Relaxed structures from a DFT study of interstitial O in a stack of orthorhombic Hf0.5Zr0.5O2 between TiN(111) electrodes

They can include metastable forms and reference structures, such as a clean host or a free molecule. Learned potentials proposed many of the starting structures, and made any amorphous part.

A periodic cell (Hf36N60O145Ti80Zr36, net moment 0.9 μB), relaxed in r2SCAN:
357
Lattice="15.1531 0 0 0 10.5307 0 -2.4378 1.1262 24.9902" pbc="T T T"
Ti 11.735 0.045 0.004
Ti 5.605 0.128 0.009
Ti 8.7 0.106 0.012
Ti 10.122 2.725 0.022
Ti 4.05 2.804 0.033
Ti 4.066 8.071 0.023
Ti 2.624 0.12 0.087
Ti 1.057 2.702 0.053
Ti 2.612 5.377 0.077
Ti 1.058 7.975 0.05
N 10.176 6.248 1.004
N 4.11 1.032 1.139
N 7.136 1.043 1.064
N 10.202 0.974 1.095
N 13.217 1.003 1.1
N 8.65 3.648 1.074
N 11.684 3.62 1.073
N 14.705 3.616 1.107
N 5.603 3.675 1.09
N 13.2 6.247 1.075
N 4.099 6.29 1.133
N 7.13 6.301 1.075
N 5.611 8.938 1.111
N 8.649 8.894 1.075
N 11.7 8.867 1.09
N 14.715 8.885 1.13
N 1.077 0.965 1.156
N 2.561 3.618 1.155
N 1.075 6.233 1.151
N 2.563 8.886 1.156
Ti 8.652 7.146 2.237
Ti 5.608 1.909 2.293
Ti 8.647 1.887 2.287
Ti 11.697 1.876 2.272
Ti 14.706 1.867 2.325
Ti 1.075 4.497 2.342
Ti 4.102 4.516 2.344
Ti 7.135 4.509 2.267
Ti 10.17 4.531 2.256
Ti 13.206 4.478 2.283
Ti 11.69 7.139 2.263
Ti 14.706 7.12 2.326
Ti 5.614 7.179 2.275
Ti 13.205 9.741 2.303
Ti 1.061 9.766 2.344
Ti 4.108 9.784 2.339
Ti 7.139 9.785 2.274
Ti 10.174 9.783 2.304
Ti 2.583 1.886 2.355
Ti 2.578 7.148 2.351
N 13.19 2.74 3.545
N 7.136 2.773 3.522
N 10.166 2.757 3.515
N 5.617 5.403 3.53
N 8.661 5.397 3.5
N 11.679 5.379 3.511
N 7.147 8.032 3.509
N 10.172 8.011 3.51
N 13.19 7.997 3.55
N 11.681 10.644 3.535
N 5.618 10.679 3.541
N 8.658 10.666 3.514
N 1.064 2.733 3.589
N 4.098 2.756 3.581
N 2.575 5.37 3.59
N 14.706 5.364 3.57
N 1.066 7.995 3.593
N 4.095 8.019 3.568
N 2.582 10.64 3.588
N 14.709 10.633 3.576
Ti 7.141 0.995 4.747
Ti 8.653 3.65 4.744
Ti 7.145 6.248 4.703
Ti 8.663 8.916 4.736
Ti 1.081 0.962 4.846
Ti 4.093 0.991 4.824
Ti 10.164 1.021 4.766
Ti 13.172 0.952 4.78
Ti -0.448 3.609 4.802
Ti 2.585 3.64 4.84
Ti 5.617 3.616 4.799
Ti 11.658 3.626 4.775
Ti 1.077 6.229 4.846
Ti 13.165 6.218 4.779
Ti 4.071 6.254 4.804
Ti 10.17 6.288 4.758
Ti -0.443 8.867 4.804
Ti 2.586 8.915 4.837
Ti 5.628 8.9 4.76
Ti 11.67 8.881 4.787
N 10.168 4.495 5.946
N 7.127 4.552 5.928
N 8.665 7.137 5.941
N 5.646 7.173 5.901
N 7.15 9.819 5.922
N 10.163 9.764 5.947
N -0.474 1.82 6.001
N 2.595 1.804 6.049
N 5.661 1.91 5.984
N 8.658 1.883 5.951
N 11.667 1.885 5.963
N 1.06 4.463 6.037
N 4.125 4.498 6.011
N 13.143 4.521 6.003
N -0.471 7.087 6.005
N 11.669 7.146 5.964
N 1.064 9.727 6.028
N 4.121 9.762 5.996
N 13.145 9.789 6.005
N 2.59 7.056 6.054
Ti 7.215 2.822 7.047
Ti 13.183 2.764 7.042
Ti 5.641 5.499 7.028
Ti 13.188 8.032 7.049
Ti 7.154 8.061 6.992
Ti 5.636 10.702 7.039
Ti 1.044 2.683 7.145
Ti 4.144 2.731 7.134
Ti 10.176 2.723 7.15
Ti -0.487 5.327 7.125
Ti 8.646 5.346 7.06
Ti 11.606 5.43 7.093
Ti 4.185 8.014 7.108
Ti -0.487 10.586 7.118
Ti 8.666 10.634 7.081
Ti 11.592 10.698 7.099
Ti 1.066 7.959 7.159
Ti 10.197 8.004 7.151
Ti 2.616 5.156 7.285
Ti 2.597 10.439 7.302
O 7.144 6.336 8.197
O 5.785 8.898 8.171
O 1.067 0.976 8.436
O 4.235 6.307 8.417
O 8.676 8.834 8.447
O 4.223 0.889 8.498
O 9.943 1.005 8.479
O -0.636 3.335 8.451
O 8.675 3.643 8.455
O 1.122 6.23 8.453
O 9.932 6.255 8.462
O -0.636 8.633 8.462
O 3.578 3.847 8.79
Zr 2.687 2.052 9.544
Zr 2.72 7.46 9.511
Zr 8.068 1.9 9.643
Zr 10.451 4.514 9.609
Zr 10.442 9.804 9.615
Zr 0.4 4.631 9.734
Zr 8.17 7.166 9.739
Zr 0.514 9.876 9.702
Zr 13.139 1.948 9.772
Zr 5.264 4.458 9.758
Zr 13.14 7.234 9.778
Zr 4.965 9.762 9.8
O 6.651 0.647 10.666
O 6.728 5.882 10.725
O 6.695 8.491 10.72
O 11.739 0.666 10.783
O 6.724 3.266 10.758
O 11.799 3.287 10.764
O 11.745 5.929 10.783
O 11.789 8.571 10.779
O 1.598 3.285 10.891
O 1.724 0.689 11.02
O 1.762 5.89 10.96
O 1.546 8.508 10.961
O -0.831 0.58 11.083
O 9.2 0.552 11.121
O 9.252 3.191 11.126
O -0.83 5.843 11.093
O 9.229 5.84 11.103
O 4.088 8.254 11.117
O 4.107 2.989 11.153
O -0.874 3.198 11.223
O 9.239 8.448 11.157
O -0.899 8.424 11.269
O 4.36 5.553 11.403
O 4.358 10.813 11.578
Hf 5.562 1.87 12.039
Hf 10.59 1.9 12.032
Hf 7.85 4.531 12.009
Hf 5.565 7.12 12.004
Hf 7.792 9.805 11.957
Hf 2.815 4.488 12.141
Hf 12.907 4.546 12.054
Hf 10.631 7.186 12.056
Hf 12.934 9.822 12.05
Hf 0.509 1.904 12.169
Hf 0.539 7.115 12.157
Hf 2.759 9.756 12.166
O 6.929 0.705 13.273
O 11.937 0.711 13.317
O 6.523 3.344 13.284
O 11.568 3.351 13.287
O 6.925 5.978 13.285
O 11.949 5.978 13.315
O 6.492 8.61 13.267
O 11.577 8.615 13.302
O 1.473 3.273 13.434
O 1.822 0.636 13.471
O 1.831 5.893 13.45
O 1.453 8.525 13.459
O -0.581 1.374 13.85
O 9.567 1.423 13.802
O -1.203 4.038 13.823
O 8.907 4.046 13.778
O 4.536 6.691 13.846
O 9.567 6.682 13.792
O -1.21 9.319 13.849
O 8.888 9.316 13.759
O 4.569 1.455 13.919
O 3.847 4.01 13.892
O -0.57 6.634 13.86
O 3.825 9.268 13.902
Zr 7.882 2.28 14.59
Zr 12.922 2.278 14.629
Zr 5.52 4.918 14.586
Zr 10.557 4.913 14.609
Zr 7.876 7.563 14.571
Zr 12.945 7.556 14.635
Zr 5.504 10.178 14.576
Zr 10.541 10.172 14.6
Zr 2.867 2.236 14.716
Zr 0.446 4.876 14.724
Zr 2.867 7.493 14.709
Zr 0.448 10.138 14.734
O 6.896 0.897 15.872
O 11.913 0.915 15.901
O 6.529 3.543 15.87
O 11.568 3.546 15.881
O 6.898 6.166 15.871
O 11.916 6.183 15.89
O 6.523 8.807 15.86
O 11.566 8.815 15.884
O 1.799 0.926 16
O 1.472 3.55 16.006
O 1.795 6.189 15.993
O 1.468 8.814 16.02
O 4.463 5.487 16.334
O 8.918 8.133 16.338
O -1.181 2.862 16.391
O 3.871 2.863 16.433
O 8.919 2.865 16.357
O -0.597 5.5 16.447
O 9.53 5.479 16.375
O -1.182 8.128 16.404
O 3.873 8.125 16.421
O 4.471 10.742 16.356
O 9.522 10.752 16.372
O -0.599 10.767 16.453
Hf 5.535 1.936 17.12
Hf 5.533 7.203 17.116
Hf 10.553 7.217 17.137
Hf 7.866 9.835 17.146
Hf 10.548 1.943 17.156
Hf 2.844 4.587 17.218
Hf 7.877 4.561 17.158
Hf 12.908 4.571 17.176
Hf 2.845 9.847 17.22
Hf 12.9 9.84 17.182
Hf 0.448 1.942 17.262
Hf 0.455 7.208 17.268
O 6.541 3.253 18.427
O 11.55 3.3 18.438
O 6.849 5.898 18.443
O 11.891 5.932 18.444
O 6.529 8.525 18.429
O 11.547 8.559 18.436
O 1.764 5.845 18.51
O 1.77 11.113 18.51
O 6.851 11.166 18.454
O 11.88 11.19 18.463
O 1.477 3.221 18.577
O 1.481 8.485 18.588
O 4.454 1.368 18.777
O 4.446 6.629 18.76
O 9.499 1.414 18.88
O -1.219 4.006 18.904
O 3.866 3.982 18.906
O 8.875 4.021 18.933
O 9.499 6.66 18.852
O 3.868 9.246 18.91
O -1.22 9.277 18.908
O 8.876 9.289 18.89
O -0.599 1.376 18.994
O -0.598 6.641 18.995
Zr 12.892 2.268 19.735
Zr 5.479 4.886 19.689
Zr 10.518 4.923 19.705
Zr 7.873 7.492 19.72
Zr 12.888 7.538 19.729
Zr 5.468 10.165 19.694
Zr 10.496 10.176 19.724
Zr 2.903 2.186 19.778
Zr 7.871 2.246 19.772
Zr 0.414 4.836 19.797
Zr 2.925 7.452 19.79
Zr 0.42 10.099 19.797
O 1.724 0.968 21.039
O 6.458 3.574 21.026
O 11.437 3.562 21.056
O 4.215 5.808 21.106
O 1.732 6.23 21.05
O 6.786 6.177 21.105
O 11.905 6.194 21.067
O 6.45 8.807 21.067
O 11.466 8.838 21.053
O 4.19 11.062 21.11
O 6.746 11.45 21.108
O 11.922 11.462 21.099
O 1.427 3.604 21.24
O 1.423 8.868 21.25
O 8.956 8.226 21.331
O -1.242 2.991 21.414
O 3.899 3.122 21.412
O 9.419 5.653 21.36
O -1.23 8.255 21.412
O 3.895 8.372 21.426
O 9.421 10.944 21.357
O 8.875 2.956 21.488
O -0.702 5.541 21.481
O -0.689 10.808 21.485
Hf 7.913 9.812 22.124
Hf 0.306 1.949 22.179
Hf 5.33 1.997 22.222
Hf 7.906 4.655 22.178
Hf 0.298 7.197 22.192
Hf 5.368 7.243 22.235
Hf 2.862 9.986 22.247
Hf 10.512 2.029 22.291
Hf 12.806 4.65 22.289
Hf 2.874 4.759 22.251
Hf 10.493 7.277 22.303
Hf 12.831 9.898 22.271
O 12.179 3.009 23.616
O 11.081 5.62 23.574
O 4.563 5.653 23.608
O 12.201 8.283 23.615
O 10.959 10.923 23.621
O 4.677 11.039 23.63
O 6.302 3.012 23.695
O 1.597 5.722 23.664
O 1.594 11.002 23.655
O 7.725 10.977 23.777
O 0.173 3.014 23.871
O 0.183 8.292 23.872
Ti 10.748 3.882 24.923
Ti 4.689 3.97 24.939
Ti 6.157 6.531 24.932
Ti 9.275 6.461 24.914
Ti 4.641 9.235 24.931
Ti 10.805 9.157 24.936
Ti 12.291 1.243 24.979
Ti 12.308 6.515 24.964
Ti 3.182 6.552 24.98
Ti 7.749 9.168 24.98
